Relaxed structures from a DFT study of F on O's site next to interstitial H in HfO2 (P21/c); at a 3-fold site of O

They can include metastable forms, forms that only their symmetry keeps from distorting, and reference structures, such as a clean host or a free molecule. Many lattices were held, and may come from another functional. Learned potentials proposed many of the starting structures, and made any amorphous part.

A supercell with the defect (1 F, 1 H, 32 Hf and 63 O atoms), relaxed in r2SCAN:
97
Lattice="1.7293 0 -10.4475 9.3624 0 5.2101 -5.1136 -10.3633 0.0068" pbc="T T T"
Hf 0.408 -2.366 -9.355
Hf -2.53 -10.103 -8.784
O -0.755 -6.093 -8.656
O 4.342 -0.832 -8.625
H -2.36 -8.155 -8.379
O 1.046 -9.014 -7.938
O 1.058 -3.847 -7.94
O 1.581 -6.511 -7.731
O 1.535 -1.336 -7.72
O 3.355 -4.342 -7.008
O -1.841 -9.705 -6.838
Hf -0.017 -5.404 -6.752
Hf 5.087 -5.399 -6.749
Hf 5.092 -0.248 -6.721
Hf 2.208 -7.995 -6.286
Hf 2.186 -2.813 -6.299
Hf 7.305 -2.817 -6.312
O -1.181 -6.941 -6.08
O 3.957 -1.815 -6.051
O 3.949 -6.927 -6.024
O 0.63 -9.118 -5.332
O 5.85 -9.074 -5.31
O 0.612 -3.938 -5.328
O 5.738 -3.948 -5.327
O 1.108 -6.443 -5.123
O 6.275 -6.45 -5.131
O 1.107 -1.27 -5.11
O 6.228 -1.27 -5.11
O 2.951 -8.65 -4.409
O -2.201 -8.603 -4.43
O 2.914 -3.453 -4.399
O 8.059 -3.48 -4.43
Hf -0.48 -7.563 -4.153
Hf 4.704 -7.567 -4.112
Hf -0.464 -2.379 -4.125
Hf 4.65 -2.388 -4.132
Hf 1.759 -10.153 -3.694
Hf -3.347 -10.125 -3.727
Hf 1.748 -4.974 -3.693
Hf 6.875 -4.973 -3.704
O 3.461 -6.054 -3.435
O -1.64 -6.042 -3.426
O 3.485 -0.854 -3.45
O 8.559 -0.91 -3.409
O 5.094 -9.106 -2.685
O 0.18 -9.022 -2.739
O 0.169 -3.842 -2.713
O 5.303 -3.841 -2.724
O 0.663 -6.516 -2.499
O 5.722 -6.453 -2.504
O 0.682 -1.323 -2.491
O 5.775 -1.336 -2.5
O -2.601 -9.459 -1.855
O 2.446 -9.545 -1.773
O 2.475 -4.303 -1.796
O 7.616 -4.333 -1.812
Hf -0.899 -5.39 -1.532
Hf 4.201 -5.384 -1.524
Hf 4.221 -0.203 -1.542
Hf 9.31 -0.231 -1.505
Hf 6.455 -7.999 -1.205
Hf 1.329 -7.998 -1.108
Hf 1.316 -2.784 -1.078
Hf 6.427 -2.812 -1.093
O -2.065 -6.916 -0.77
O 3.04 -6.914 -0.827
O 8.144 -1.755 -0.801
O 3.04 -1.696 -0.807
O -0.222 -9.092 -0.118
O 4.856 -9.108 -0.11
O -0.239 -3.924 -0.108
O 4.851 -3.906 -0.112
O 0.267 -6.422 0.118
O 5.357 -6.424 0.081
O 0.228 -1.221 0.136
O 5.359 -1.241 0.11
F -2.75 -8.913 0.607
O 2.06 -8.619 0.819
O 7.169 -3.456 0.808
O 2.062 -3.416 0.826
Hf 3.8 -7.556 1.049
Hf -1.202 -7.506 1.096
Hf 3.789 -2.341 1.094
Hf 0.905 -10.144 1.533
Hf 5.993 -4.958 1.498
Hf 0.92 -4.937 1.531
O 2.639 -6.025 1.787
O 7.741 -0.856 1.804
O 4.43 -9.016 2.495
O 4.432 -3.841 2.5
O 4.937 -6.519 2.695
O 4.937 -1.335 2.721
O 1.647 -9.5 3.434
O 6.738 -4.328 3.409
Hf 8.494 -0.213 3.707
Hf 5.564 -7.956 4.046
O 7.3 -1.726 4.401

A supercell with the defect (1 F, 1 H, 32 Hf and 63 O atoms), relaxed in HSE06:
97
Lattice="1.7293 0 -10.4475 9.3624 0 5.2101 -5.1136 -10.3633 0.0068" pbc="T T T"
Hf 0.402 -2.366 -9.354
Hf -2.535 -10.105 -8.787
O -0.759 -6.101 -8.641
O 4.331 -0.852 -8.611
H -2.4 -8.144 -8.417
O 1.064 -9.014 -7.948
O 1.07 -3.847 -7.947
O 1.572 -6.509 -7.723
O 1.526 -1.332 -7.71
O 3.368 -4.321 -7.025
O -1.819 -9.674 -6.875
Hf -0.02 -5.405 -6.752
Hf 5.082 -5.398 -6.748
Hf 5.091 -0.25 -6.725
Hf 2.218 -7.996 -6.284
Hf 2.19 -2.812 -6.297
Hf 7.309 -2.819 -6.313
O -1.193 -6.925 -6.065
O 3.942 -6.91 -6.003
O 3.94 -1.788 -6.029
O 0.644 -9.118 -5.341
O 5.859 -9.075 -5.32
O 0.624 -3.937 -5.336
O 5.749 -3.943 -5.335
O 1.097 -6.446 -5.115
O 6.266 -6.447 -5.125
O 1.094 -1.27 -5.1
O 6.217 -1.272 -5.103
O -2.188 -8.625 -4.451
O 2.967 -8.669 -4.426
O 2.926 -3.47 -4.416
O 8.069 -3.495 -4.449
Hf -0.484 -7.565 -4.155
Hf 4.711 -7.571 -4.109
Hf -0.469 -2.38 -4.124
Hf 4.646 -2.385 -4.131
Hf 1.765 -10.153 -3.695
Hf -3.344 -10.123 -3.724
Hf 1.755 -4.977 -3.693
Hf 6.882 -4.971 -3.705
O -1.652 -6.063 -3.409
O 3.454 -6.073 -3.416
O 3.472 -0.87 -3.428
O 8.548 -0.929 -3.389
O 5.095 -9.119 -2.686
O 0.19 -9.025 -2.748
O 0.179 -3.848 -2.722
O 5.315 -3.842 -2.733
O 0.653 -6.515 -2.492
O 5.715 -6.452 -2.493
O 0.67 -1.324 -2.481
O 5.763 -1.334 -2.492
O -2.593 -9.442 -1.865
O 2.455 -9.529 -1.79
O 2.486 -4.288 -1.814
O 7.628 -4.316 -1.829
Hf -0.903 -5.391 -1.533
Hf 4.196 -5.386 -1.524
Hf 4.216 -0.203 -1.541
Hf 9.305 -0.23 -1.503
Hf 6.458 -8.001 -1.208
Hf 1.332 -8 -1.108
Hf 1.32 -2.787 -1.079
Hf 6.431 -2.813 -1.094
O -2.074 -6.905 -0.752
O 3.028 -6.897 -0.807
O 3.03 -1.682 -0.791
O 8.13 -1.739 -0.779
O -0.211 -9.088 -0.126
O 4.868 -9.105 -0.116
O -0.228 -3.922 -0.116
O 4.863 -3.905 -0.121
O 0.258 -6.422 0.127
O 5.343 -6.424 0.092
O 0.214 -1.225 0.143
O 5.348 -1.241 0.117
F -2.743 -8.918 0.617
O 2.072 -8.638 0.8
O 7.18 -3.475 0.79
O 2.074 -3.435 0.807
Hf 3.795 -7.556 1.05
Hf -1.202 -7.502 1.099
Hf 3.784 -2.339 1.092
Hf 0.911 -10.143 1.532
Hf 5.997 -4.958 1.498
Hf 0.925 -4.935 1.531
O 2.629 -6.041 1.806
O 7.73 -0.874 1.822
O 4.443 -9.017 2.489
O 4.443 -3.843 2.492
O 4.927 -6.519 2.705
O 4.928 -1.334 2.728
O 1.66 -9.484 3.417
O 6.75 -4.313 3.393
Hf 8.489 -0.217 3.707
Hf 5.567 -7.952 4.045
O 7.288 -1.71 4.42

A supercell with the defect (1 F, 1 H, 32 Hf and 63 O atoms), relaxed in PBEsol:
97
Lattice="1.7293 0 -10.4475 9.3624 0 5.2101 -5.1136 -10.3633 0.0068" pbc="T T T"
Hf 0.409 -2.363 -9.354
Hf -2.541 -10.101 -8.791
O -0.762 -6.102 -8.649
O 4.337 -0.836 -8.626
H -2.435 -8.133 -8.443
O 1.055 -9.012 -7.936
O 1.059 -3.845 -7.938
O 1.584 -6.509 -7.729
O 1.536 -1.333 -7.718
O 3.362 -4.335 -7.011
O -1.818 -9.666 -6.875
Hf -0.015 -5.411 -6.75
Hf 5.089 -5.403 -6.746
Hf 5.097 -0.247 -6.727
Hf 2.214 -7.999 -6.282
Hf 2.185 -2.817 -6.297
Hf 7.302 -2.822 -6.313
O -1.189 -6.936 -6.074
O 3.953 -6.926 -6.017
O 3.944 -1.794 -6.044
O 0.634 -9.118 -5.331
O 5.847 -9.082 -5.318
O 0.616 -3.94 -5.326
O 5.737 -3.945 -5.325
O 1.107 -6.444 -5.123
O 6.28 -6.445 -5.133
O 1.106 -1.269 -5.108
O 6.228 -1.269 -5.113
O 2.963 -8.654 -4.41
O -2.196 -8.613 -4.44
O 2.921 -3.455 -4.403
O 8.063 -3.483 -4.434
Hf -0.477 -7.559 -4.153
Hf 4.729 -7.57 -4.105
Hf -0.461 -2.378 -4.123
Hf 4.654 -2.379 -4.131
Hf -3.35 -10.121 -3.723
Hf 1.761 -10.147 -3.696
Hf 1.753 -4.973 -3.694
Hf 6.874 -4.965 -3.703
O 3.467 -6.06 -3.431
O -1.645 -6.049 -3.421
O 3.48 -0.857 -3.441
O 8.557 -0.914 -3.404
O 5.081 -9.113 -2.675
O 0.18 -9.023 -2.738
O 0.171 -3.845 -2.712
O 5.304 -3.839 -2.722
O 0.663 -6.519 -2.502
O 5.727 -6.444 -2.496
O 0.681 -1.326 -2.493
O 5.775 -1.337 -2.503
O -2.598 -9.457 -1.852
O 2.445 -9.549 -1.772
O 2.478 -4.302 -1.8
O 7.623 -4.328 -1.816
Hf -0.897 -5.397 -1.531
Hf 4.2 -5.389 -1.521
Hf 4.224 -0.209 -1.541
Hf 9.31 -0.239 -1.5
Hf 6.444 -8 -1.201
Hf 1.327 -8.005 -1.109
Hf 1.313 -2.791 -1.079
Hf 6.424 -2.818 -1.094
O -2.065 -6.917 -0.765
O 3.037 -6.914 -0.822
O 8.14 -1.759 -0.796
O 3.037 -1.697 -0.805
O -0.222 -9.093 -0.115
O 4.859 -9.108 -0.108
O -0.239 -3.926 -0.106
O 4.852 -3.909 -0.109
O 0.27 -6.42 0.116
O 5.356 -6.426 0.083
O 0.227 -1.224 0.134
O 5.358 -1.241 0.107
F -2.75 -8.907 0.622
O 2.062 -8.62 0.816
O 7.173 -3.461 0.806
O 2.066 -3.42 0.821
Hf 3.8 -7.552 1.053
Hf -1.195 -7.502 1.1
Hf 3.79 -2.336 1.093
Hf 0.904 -10.14 1.531
Hf 5.991 -4.954 1.5
Hf 0.918 -4.931 1.531
O 2.636 -6.026 1.792
O 7.738 -0.859 1.804
O 4.432 -9.017 2.495
O 4.433 -3.84 2.502
O 4.935 -6.521 2.695
O 4.936 -1.334 2.719
O 1.652 -9.501 3.43
O 6.742 -4.328 3.408
Hf 8.493 -0.221 3.706
Hf 5.562 -7.958 4.047
O 7.296 -1.726 4.404

A supercell with the defect (1 F, 1 H, 32 Hf and 63 O atoms), relaxed in RPBE:
97
Lattice="1.7293 0 -10.4475 9.3624 0 5.2101 -5.1136 -10.3633 0.0068" pbc="T T T"
Hf 0.412 -2.367 -9.357
Hf -2.534 -10.104 -8.777
O -0.745 -6.079 -8.681
O 4.352 -0.811 -8.641
H -2.348 -8.158 -8.366
O 1.028 -9.011 -7.927
O 1.041 -3.846 -7.931
O 1.599 -6.514 -7.74
O 1.544 -1.342 -7.728
O 3.332 -4.379 -6.973
O -1.864 -9.732 -6.802
Hf -0.013 -5.406 -6.751
Hf 5.091 -5.4 -6.75
Hf 5.092 -0.245 -6.721
Hf 2.204 -7.995 -6.286
Hf 2.184 -2.813 -6.297
Hf 7.301 -2.817 -6.312
O -1.158 -6.974 -6.109
O 3.973 -6.963 -6.061
O 3.98 -1.851 -6.085
O 0.614 -9.121 -5.321
O 5.838 -9.078 -5.3
O 5.724 -3.956 -5.315
O 0.597 -3.943 -5.317
O 6.295 -6.451 -5.138
O 1.124 -6.438 -5.132
O 1.12 -1.268 -5.119
O 6.243 -1.266 -5.119
O -2.225 -8.566 -4.399
O 2.929 -8.615 -4.377
O 8.04 -3.453 -4.399
O 2.891 -3.416 -4.365
Hf -0.477 -7.561 -4.154
Hf 4.708 -7.567 -4.114
Hf -0.46 -2.378 -4.124
Hf 4.654 -2.389 -4.134
Hf 1.755 -10.151 -3.694
Hf -3.349 -10.125 -3.73
Hf 1.744 -4.972 -3.693
Hf 6.872 -4.975 -3.701
O -1.617 -6.005 -3.461
O 3.483 -6.019 -3.472
O 3.509 -0.822 -3.487
O 8.578 -0.878 -3.442
O 5.08 -9.094 -2.677
O 0.167 -9.016 -2.73
O 0.154 -3.833 -2.702
O 5.287 -3.837 -2.713
O 0.677 -6.519 -2.51
O 5.733 -6.453 -2.512
O 0.698 -1.322 -2.501
O 5.789 -1.341 -2.51
O -2.615 -9.484 -1.839
O 7.595 -4.366 -1.778
O 2.451 -4.334 -1.762
O 2.423 -9.581 -1.737
Hf -0.897 -5.389 -1.533
Hf 4.202 -5.383 -1.525
Hf 4.226 -0.203 -1.545
Hf 9.31 -0.234 -1.503
Hf 6.45 -7.998 -1.203
Hf 1.326 -7.998 -1.108
Hf 1.31 -2.781 -1.076
Hf 6.421 -2.812 -1.092
O 3.063 -6.948 -0.862
O -2.047 -6.939 -0.799
O 8.167 -1.794 -0.836
O 3.057 -1.722 -0.835
O -0.23 -9.098 -0.111
O 4.84 -9.113 -0.103
O -0.255 -3.928 -0.097
O 4.833 -3.91 -0.101
O 0.283 -6.417 0.106
O 5.374 -6.421 0.068
O 0.244 -1.215 0.129
O 5.372 -1.237 0.1
F -2.75 -8.914 0.613
O 7.144 -3.417 0.843
O 2.036 -8.579 0.855
O 2.039 -3.381 0.86
Hf 3.804 -7.555 1.048
Hf -1.195 -7.506 1.094
Hf 3.792 -2.339 1.096
Hf 0.902 -10.143 1.533
Hf 5.989 -4.957 1.498
Hf 0.918 -4.936 1.531
O 2.663 -5.987 1.751
O 7.764 -0.818 1.767
O 4.413 -9.013 2.503
O 4.416 -3.835 2.511
O 4.951 -6.521 2.682
O 4.952 -1.335 2.712
O 6.716 -4.36 3.44
O 1.625 -9.535 3.469
Hf 8.498 -0.21 3.707
Hf 5.562 -7.959 4.044
O 7.323 -1.76 4.366
